Relaxed structures: amorphous Fe75P17Hf8

A learned potential made each cell by melting and quenching, and DFT then relaxed it at 0 K.

A cell of the glass, with its volume free (Fe73Hf8P16), relaxed in r2SCAN:
97
Lattice="10.6899 0 0 0 10.6899 0 0 0 10.6899" pbc="T T T"
Fe 5.392 3.868 0.188
P 5.318 6.277 0.16
Fe 10.179 6.766 0.259
P 7.069 10.439 0.559
Fe 0.489 0.101 0.696
Fe 6.408 8.173 0.674
Fe 7.784 6.124 0.753
Fe 4.813 9.967 0.851
Fe 3.619 7.63 1.026
Fe 9.588 4.369 1.172
Fe 3.184 5.125 1.308
Fe 8.576 1.341 1.394
Fe 5.733 1.409 1.509
P 0.927 5.592 1.49
Fe 1.142 8.144 1.598
Hf 9.219 9.071 1.567
P 2.722 9.846 1.627
Fe 7.326 3.519 1.741
Fe 0.117 2.185 1.781
Hf 2.816 2.099 2.143
Fe 5.732 5.69 2.29
P 5.147 3.395 2.452
Fe 9.808 6.665 2.762
Fe 7.312 7.489 2.875
Fe 5.108 8.395 2.859
Fe 6.962 10.116 2.881
P 8.034 5.26 3.109
P 3.821 6.606 3.078
Fe 1.192 10.569 3.072
Fe 1.032 4.075 3.205
Fe 4.209 10.626 3.153
Fe 9.236 3.224 3.373
Fe 9.33 0.414 3.486
Fe 1.677 6.438 3.496
Fe 7.023 1.844 3.614
Fe 3.612 4.482 3.716
Fe 2.897 8.564 3.882
Fe 0.346 8.569 4.003
Fe 0.477 1.706 4.245
Fe 4.503 2.243 4.349
Fe 6.269 4.294 4.29
Fe 8.737 8.81 4.338
P 5.372 0.356 5.009
Fe 10.343 5.961 4.999
Fe 5.035 6.477 4.997
Fe 6.186 8.757 4.962
Fe 7.744 6.709 5.101
Fe 2.34 2.817 5.171
Fe 7.589 0.088 5.301
P 0.039 3.654 5.292
Hf 2.482 0.166 5.459
Fe 8.897 2.016 5.468
Fe 8.479 4.36 5.476
Fe 1.978 5.126 5.583
P 1.64 7.474 5.702
Fe 10.216 10.502 5.747
Fe 6.524 2.545 6.056
Fe 4.289 4.107 6.062
Fe 10.133 7.892 6.336
Fe 3.751 8.318 6.362
Fe 6.468 5.041 6.63
Fe 4.321 1.698 6.842
Fe 8.022 9.009 6.786
Fe 0.143 2.054 6.899
Fe 6.274 7.542 7.12
Fe 5.492 10.097 7.083
Fe 8.574 6.139 7.238
P 4.56 6.063 7.448
Fe 10.654 4.609 7.452
Fe 8.63 0.878 7.661
Fe 2.272 6.228 7.74
Fe 1.593 8.681 7.801
Fe 8.058 3.45 7.852
P 9.96 9.499 7.941
P 3.213 10.348 7.889
Hf 2.33 3.169 7.954
P 6.39 1.425 8.052
Fe 5.307 3.566 8.375
Fe 0.785 0.389 8.512
Fe 0.036 6.862 8.506
Fe 6.551 5.692 8.996
Hf 4.477 8.241 9.083
Fe 6.7 9.991 9.099
Hf 8.221 7.86 9.311
Fe 9.25 5.218 9.383
Fe 3.754 5.357 9.473
Hf 4.426 1.099 9.706
Hf 10.018 2.5 9.702
Fe 1.049 4.741 9.937
Fe 9.049 10.616 9.881
Fe 0.129 8.867 9.976
Fe 7.25 1.807 10.08
Fe 1.926 7.11 10.078
Fe 2.421 9.713 10.099
Fe 1.729 1.687 10.202
P 7.646 3.975 10.204
P 3.144 3.371 10.445

A cell of the glass, with its volume free (Fe77Hf8P18), relaxed in r2SCAN:
103
Lattice="10.9084 0 0 0 10.9084 0 0 0 10.9084" pbc="T T T"
Hf 3.502 3.145 0.026
P 10.555 4.619 0.231
P 8.059 8.326 0.151
Hf 8.6 2.009 0.27
Fe 0.426 2.333 0.435
Fe 7.2 10.529 0.436
P 1.092 8.415 0.6
Fe 6.443 3.976 0.739
Fe 1.743 5.856 0.765
Fe 5.792 8.363 0.943
Fe 4.765 5.667 1.114
Hf 9.976 10.218 1.07
Fe 7.195 6.37 1.404
Fe 3.276 7.609 1.4
P 3.828 0.974 1.474
Fe 5.968 1.568 1.515
Hf 9.992 6.943 1.452
Fe 8.814 4.529 1.988
P 2.747 4.466 2.248
Fe 0.524 4.136 2.256
Fe 3.502 9.76 2.382
P 7.49 2.802 2.538
Fe 7.938 8.68 2.452
Fe 5.946 10.259 2.52
Fe 8.123 0.562 2.725
Fe 9.891 2.356 2.691
Fe 4.603 3.218 2.814
Fe 1.094 9.004 2.92
Hf 2.002 1.969 2.996
Fe 0.078 0.335 3.247
Fe 6.33 4.861 3.243
Fe 5.721 7.621 3.196
Fe 4.027 5.876 3.443
Fe 1.521 6.359 3.368
Fe 4.294 0.657 3.677
P 10.311 5.408 3.656
Fe 8.215 6.384 3.722
P 9.433 9.797 3.737
Fe 3.204 8.023 4.002
Fe 6.406 1.71 4.3
Fe 10.142 7.722 4.263
Fe 8.182 3.469 4.596
Fe 7.225 9.877 4.572
Fe 2.377 4.096 4.69
Fe 4.854 9.518 4.689
Fe 2.37 10.391 4.738
Fe 10.853 3.313 4.846
P 4.178 2.385 5.052
P 0.834 1.128 5.217
Fe 4.808 4.505 5.225
P 1.291 8.016 5.197
P 7.106 7.792 5.264
Hf 9.057 1.005 5.391
Fe 0.029 9.878 5.55
Fe 4.992 7.041 5.581
Fe 7.076 5.343 5.676
Fe 0.39 5.929 5.654
Fe 2.796 6.197 5.756
P 9.319 5.003 5.974
P 6.714 0.325 6.294
Fe 8.948 7.143 6.443
Fe 4.192 0.337 6.458
Fe 2.453 2.167 6.499
Fe 3.067 8.762 6.589
Fe 5.614 9.203 6.901
Hf 6.125 2.735 7.023
Fe 8.984 3.209 7.043
Fe 0.889 3.97 7.111
Fe 8.129 9.403 7.058
Fe 10.894 1.649 7.249
P 5.378 5.294 7.301
Fe 0.167 8.101 7.371
Fe 6.75 7.234 7.528
P 10.137 10.403 7.705
Fe 1.779 10.77 7.803
Fe 1.819 6.295 7.9
Fe 3.306 4.098 8.033
Fe 10.248 5.625 8.039
Fe 7.752 5.175 8.061
Fe 4.317 7.223 8.065
Fe 8.42 1.186 8.204
Fe 6.154 0.131 8.489
Fe 3.923 9.874 8.646
Fe 3.933 1.496 8.677
Fe 1.63 2.203 8.979
Fe 8.825 7.472 8.981
P 7.7 3.231 9.133
Fe 10.139 3.235 9.159
Fe 2.175 8.321 9.232
Fe 5.516 4.274 9.437
Fe 6.373 8.868 9.355
Fe 1.328 4.485 9.537
Fe 8.591 10.075 9.475
Fe 10.618 0.757 9.608
Fe 10.881 9.186 9.575
Fe 0.317 6.739 9.846
Fe 3.386 5.882 9.927
Fe 6.042 1.921 9.989
Fe 6.257 6.491 9.996
P 4.291 8.191 10.214
Fe 8.454 5.187 10.391
Fe 4.891 10.716 10.732
Hf 2.062 10.879 10.718

A cell of the glass, with its volume free (Fe73Hf8P16), relaxed in r2SCAN:
97
Lattice="10.6816 0 0 0 10.6816 0 0 0 10.6816" pbc="T T T"
Fe 3.002 9.172 0.091
Fe 1.428 3.008 0.229
P 6.642 6.047 0.154
Fe 2.118 0.729 0.262
Fe 8.22 1.977 0.337
Fe 8.672 4.671 0.402
Fe 0.276 5.139 0.627
Fe 6.436 3.784 0.774
Fe 4.36 0.514 1.046
Fe 4.045 3.218 0.982
Fe 0.651 9.267 0.996
Fe 6.918 10.223 1.136
Hf 8.778 7.507 1.343
P 9.208 10.209 1.291
Fe 2.547 5.456 1.404
Fe 10.021 2.949 1.477
Fe 5.088 8.588 1.668
P 2.9 7.637 1.817
Fe 6.31 1.687 1.924
Fe 4.821 5.894 2.047
Fe 0.375 1.011 2.195
P 2.417 2.085 2.152
Fe 7.223 5.403 2.395
Fe 0.577 7.03 2.465
Fe 9.546 5.154 2.67
Fe 8.042 3.122 2.753
Fe 1.113 4.129 2.811
Hf 2.41 10.084 2.9
Fe 8.674 0.858 3.141
P 5.746 3.698 3.086
P 5.24 10.427 3.167
Fe 4.334 1.793 3.253
P 6.541 7.247 3.312
Fe 10.259 9.312 3.251
Fe 7.254 9.353 3.443
Fe 3.418 3.983 3.64
Fe 2.446 6.141 3.801
Fe 8.915 7.32 3.959
Fe 10.134 3.096 4.185
Hf 4.281 8.141 4.291
Fe 1.969 1.858 4.381
P 10.623 0.755 4.493
Fe 5.242 5.588 4.485
Fe 6.622 1.22 4.666
Fe 10.631 5.645 4.692
Hf 7.874 4.717 4.941
Fe 3.9 0.39 5.028
Fe 0.707 7.958 5.034
Fe 5.067 3.051 5.308
Fe 1.406 3.979 5.453
Hf 8.989 9.683 5.543
Fe 6.889 7.39 5.648
Fe 8.687 1.903 5.677
Fe 6.127 9.668 5.724
P 2.596 6.826 5.944
Fe 3.464 4.77 6.163
Fe 9.372 6.94 6.274
Hf 1.529 10.371 6.325
Fe 0.235 2.118 6.56
Fe 2.791 2.24 6.708
P 4.01 9.595 6.727
Fe 9.846 4.291 6.843
Fe 5.717 5.125 6.849
Fe 4.706 7.378 6.818
Fe 4.985 1.088 7.046
Fe 6.863 2.886 7.01
Fe 7.348 0.441 7.19
Fe 0.88 6.16 7.228
P 7.785 5.831 7.327
Fe 10.616 8.466 7.619
P 4.652 3.308 7.653
Fe 2.448 8.236 7.779
Fe 8.068 8.621 7.813
Fe 9.863 0.163 7.968
Fe 1.458 3.934 8.139
Fe 5.799 9.368 8.15
Fe 3.44 5.962 8.274
Fe 1.306 1.484 8.64
P 8.37 1.946 8.561
Fe 6.113 6.726 8.617
Fe 3.519 0.016 8.812
Fe 7.555 4.154 9.056
P 10.357 5.253 9.065
Fe 1.206 9.821 9.197
Fe 3.395 2.431 9.333
Fe 8.688 6.722 9.356
Fe 10.121 3.049 9.467
Fe 5.138 4.557 9.591
Fe 7.917 10.51 9.606
Hf 5.901 1.681 9.674
Fe 9.656 8.95 9.829
Hf 1.24 7.17 9.966
P 2.867 4.667 10.05
Fe 6.937 8.289 10.185
P 5.171 9.694 10.262
Fe 10.36 0.794 10.412
Fe 4.271 7.047 10.399

A cell of the glass, with its volume free (Fe77Hf8P18), relaxed in r2SCAN:
103
Lattice="10.91 0 0 0 10.91 0 0 0 10.91" pbc="T T T"
Fe 2.225 9.972 0.031
Fe 3.697 4.12 0.121
Fe 6.168 5.265 0.117
Fe 10.632 5.479 0.257
Fe 0.005 7.895 0.385
Hf 5.97 0.211 0.467
Fe 9.223 10.433 0.655
P 4.34 2.131 0.846
P 2.24 7.777 0.946
Fe 6.33 3.052 1.018
Hf 6.595 8.01 0.954
P 1.175 0.876 1.063
Fe 8.413 4.005 1.315
Fe 10.389 2.355 1.388
Fe 4.295 6.484 1.39
Fe 8.842 6.501 1.558
Fe 4.091 9.002 1.7
Fe 3.329 0.353 1.901
Fe 2.442 2.619 2.031
Hf 1.918 5.209 2.029
Fe 7.851 1.349 2.069
P 9.649 8.634 2.196
P 10.28 4.616 2.333
Fe 4.614 4.079 2.425
Fe 6.54 5.673 2.46
Hf 1.177 9.606 2.616
Fe 7.713 9.717 2.646
Fe 5.129 1.77 3.004
Fe 9.676 0.074 3.23
Fe 10.768 6.717 3.197
Fe 2.825 7.5 3.211
Fe 5.581 10.354 3.2
Fe 6.969 3.373 3.391
Fe 0.818 1.454 3.479
Fe 9.344 2.6 3.691
Fe 8.015 7.394 3.652
Fe 5.465 7.814 3.66
Fe 8.689 5.001 3.935
P 4.082 5.755 3.856
P 3.567 9.569 3.949
Fe 0.515 3.953 4.096
Fe 7.306 1.084 4.28
Fe 3.088 0.9 4.354
Fe 2.875 3.411 4.369
Fe 9.923 8.883 4.523
P 1.11 7.993 4.66
Fe 6.152 5.324 4.811
Fe 1.935 5.859 4.84
Fe 7.557 9.808 5.041
Fe 5.164 3.146 5.114
Fe 0.893 10.354 5.306
Fe 5.246 0.832 5.536
Fe 9.642 0.801 5.49
Fe 5.201 9.467 5.634
Fe 3.459 7.673 5.724
P 8.228 7.897 5.856
Fe 1.15 1.783 5.972
Fe 7.661 2.852 5.96
Fe 10.038 3.378 6.001
Hf 10.317 6.307 5.973
P 8.027 5.114 6.139
Fe 3.815 5.056 6.201
P 1.548 4.077 6.25
Fe 5.945 7.146 6.324
Fe 3.083 10.631 6.547
Fe 7.455 0.48 6.847
Fe 1.389 8.372 6.827
Fe 3.365 2.399 6.907
Hf 9.738 9.484 7.238
P 5.655 2.288 7.253
Fe 1.68 6.11 7.508
Fe 7.049 9.065 7.529
Fe 9.673 1.616 7.793
Fe 8.222 6.796 7.803
Fe 1.03 0.157 7.908
Hf 6.049 4.745 7.877
Fe 3.861 6.679 7.939
Fe 4.62 8.864 7.859
Fe 9.087 4.385 8.036
Fe 0.851 2.812 8.185
Fe 5.324 0.263 8.28
Fe 7.513 2.173 8.524
Fe 2.919 4.219 8.638
P 3.091 10.165 8.82
Fe 10.536 7.09 8.855
P 0.358 4.91 9.045
Fe 6.201 7.145 9.126
Fe 1.748 8.262 9.177
Fe 8.169 10.732 9.221
Fe 5.349 2.644 9.61
P 6.234 9.355 9.613
Fe 8.497 8.351 9.745
P 10.54 9.555 9.684
Hf 2.796 1.568 9.793
P 4.383 5.889 9.906
Fe 10.782 1.031 9.974
Fe 9.831 3.344 10.018
P 7.522 3.817 9.993
Fe 8.385 5.964 10.097
Fe 2.099 6.107 10.218
Fe 4.048 8.257 10.238
Fe 8.264 1.72 10.747
Fe 1.279 3.521 10.746
